Relaxed crystal structures

RbNaBr2 (Fd-3m), relaxed in r2SCAN+rVV10:
{"group": "Fd-3m", "origin": 2, "cell": {"a": 12.744}, "sites": [["Rb", "16c", 0, 0, 0], ["Na", "16d", 0.5, 0.5, 0.5], ["Br", "32e", 0.263, 0.263, 0.263]]}

Na3YBr6 (P21/c), relaxed in r2SCAN+rVV10:
{"group": "P2_1/n", "cell": {"a": 7.057, "b": 7.649, "c": 10.62, "beta": 90.97}, "sites": [["Y", "2a", 0, 0, 0], ["Na", "2d", 0, 0, 0.5], ["Na", "4e", 0.5379, 0.9044, 0.2416], ["Br", "4e", 0.1499, 0.0586, 0.2426], ["Br", "4e", 0.6767, 0.1786, 0.0696], ["Br", "4e", 0.1656, 0.3119, 0.9222]]}

NaAlBr4 (I41/a), relaxed in r2SCAN+rVV10:
{"group": "I4_1/a", "origin": 2, "cell": {"a": 6.545, "c": 16.415}, "sites": [["Al", "4a", 0, 0.25, 0.125], ["Na", "4b", 0, 0.25, 0.625], ["Br", "16f", 0.1629, -0.0023, 0.2]]}

KAlBr4 (I41/a), relaxed in r2SCAN+rVV10:
{"group": "I4_1/a", "origin": 2, "cell": {"a": 6.925, "c": 16.273}, "sites": [["Al", "4a", 0, 0.25, 0.125], ["K", "4b", 0, 0.25, 0.625], ["Br", "16f", 0.1365, 0.007, 0.2035]]}

NaAuBr4 (I4/mcm), relaxed in r2SCAN+rVV10:
{"group": "I4/mcm", "cell": {"a": 7.275, "c": 12.919}, "sites": [["Na", "4a", 0, 0, 0.25], ["Au", "4d", 0, 0.5, 0], ["Br", "16l", 0.1729, 0.6729, 0.1312]]}

Na2PtBr6 (P21/c), relaxed in r2SCAN+rVV10:
{"group": "P2_1/n", "cell": {"a": 6.81, "b": 7.105, "c": 9.886, "beta": 90.91}, "sites": [["Pt", "2a", 0, 0, 0], ["Na", "4e", 0.5311, 0.9092, 0.2417], ["Br", "4e", 0.1097, 0.0152, 0.2408], ["Br", "4e", 0.7045, 0.1895, 0.055], ["Br", "4e", 0.1817, 0.2955, 0.9524]]}

NaGaBr4 (I41/a), relaxed in r2SCAN+rVV10:
{"group": "I4_1/a", "origin": 2, "cell": {"a": 6.564, "c": 16.298}, "sites": [["Ga", "4a", 0, 0.25, 0.125], ["Na", "4b", 0, 0.25, 0.625], ["Br", "16f", 0.1664, -0.0033, 0.2015]]}

NaAlBr4 (Cmcm), relaxed in r2SCAN+rVV10:
{"group": "Cmcm", "cell": {"a": 10.152, "b": 7.523, "c": 10.136}, "sites": [["Na", "4c", 0, 0.5961, 0.25], ["Al", "4c", 0, 0.0939, 0.25], ["Br", "8f", 0, 0.2796, 0.0681], ["Br", "8g", 0.1834, 0.9132, 0.25]]}

NaAlBr4 (I-42m), relaxed in r2SCAN+rVV10:
{"group": "I-42m", "cell": {"a": 7.123, "c": 7.556}, "sites": [["Na", "2a", 0, 0, 0], ["Al", "2b", 0, 0, 0.5], ["Br", "8i", 0.185, 0.185, 0.3193]]}

NaTlBr4 (I-42m), relaxed in r2SCAN+rVV10:
{"group": "I-42m", "cell": {"a": 7.426, "c": 7.607}, "sites": [["Na", "2a", 0, 0, 0], ["Tl", "2b", 0, 0, 0.5], ["Br", "8i", 0.194, 0.194, 0.2886]]}

NaBBr4 (I-42m), relaxed in r2SCAN+rVV10:
{"group": "I-42m", "cell": {"a": 6.496, "c": 7.719}, "sites": [["Na", "2a", 0, 0, 0], ["B", "2b", 0, 0, 0.5], ["Br", "8i", 0.179, 0.179, 0.3473]]}

NaBBr4 (I-42m), relaxed in r2SCAN:
{"group": "I-42m", "cell": {"a": 6.771, "c": 7.576}, "sites": [["Na", "2a", 0, 0, 0], ["B", "2b", 0, 0, 0.5], ["Br", "8i", 0.1719, 0.1719, 0.3438]]}

NaBBr4 (I41/a), relaxed in r2SCAN+rVV10:
{"group": "I4_1/a", "origin": 2, "cell": {"a": 6.026, "c": 18.47}, "sites": [["B", "4a", 0, 0.25, 0.125], ["Na", "4b", 0, 0.25, 0.625], ["Br", "16f", 0.1542, 0.0243, 0.1889]]}

KBBr4 (I41/a), relaxed in r2SCAN+rVV10:
{"group": "I4_1/a", "origin": 2, "cell": {"a": 6.58, "c": 16.395}, "sites": [["B", "4a", 0, 0.25, 0.125], ["K", "4b", 0, 0.25, 0.625], ["Br", "16f", 0.1136, 0.0242, 0.1955]]}

NaBBr4 (P21/m), relaxed in r2SCAN+rVV10:
{"group": "P2_1/m", "cell": {"a": 6.674, "b": 6.955, "c": 7.655, "beta": 105.46}, "sites": [["Na", "2e", 0.2292, 0.25, 0.0587], ["B", "2e", 0.7812, 0.25, 0.2013], ["Br", "2e", 0.5936, 0.25, 0.3676], ["Br", "2e", 0.6125, 0.25, 0.936], ["Br", "4f", 0.031, 0.5149, 0.7516]]}

NaBBr4 (Cmcm), relaxed in r2SCAN+rVV10:
{"group": "Cmcm", "cell": {"a": 9.274, "b": 7.63, "c": 9.455}, "sites": [["Na", "4c", 0, 0.649, 0.25], ["B", "4c", 0, 0.1393, 0.25], ["Br", "8f", 0, 0.2987, 0.0779], ["Br", "8g", 0.177, 0.9865, 0.25]]}
